Relaxed crystal structures

Mg2SiO4 (Pnma), relaxed in HSEsol:
{"group": "Pnma", "cell": {"a": 10.121, "b": 5.937, "c": 4.725}, "sites": [["Mg", "4a", 0, 0, 0], ["Mg", "4c", 0.2233, 0.25, 0.4915], ["Si", "4c", 0.4062, 0.25, 0.9265], ["O", "4c", 0.0536, 0.25, 0.7217], ["O", "4c", 0.4084, 0.25, 0.2671], ["O", "8d", 0.1631, 0.5324, 0.2765]]}
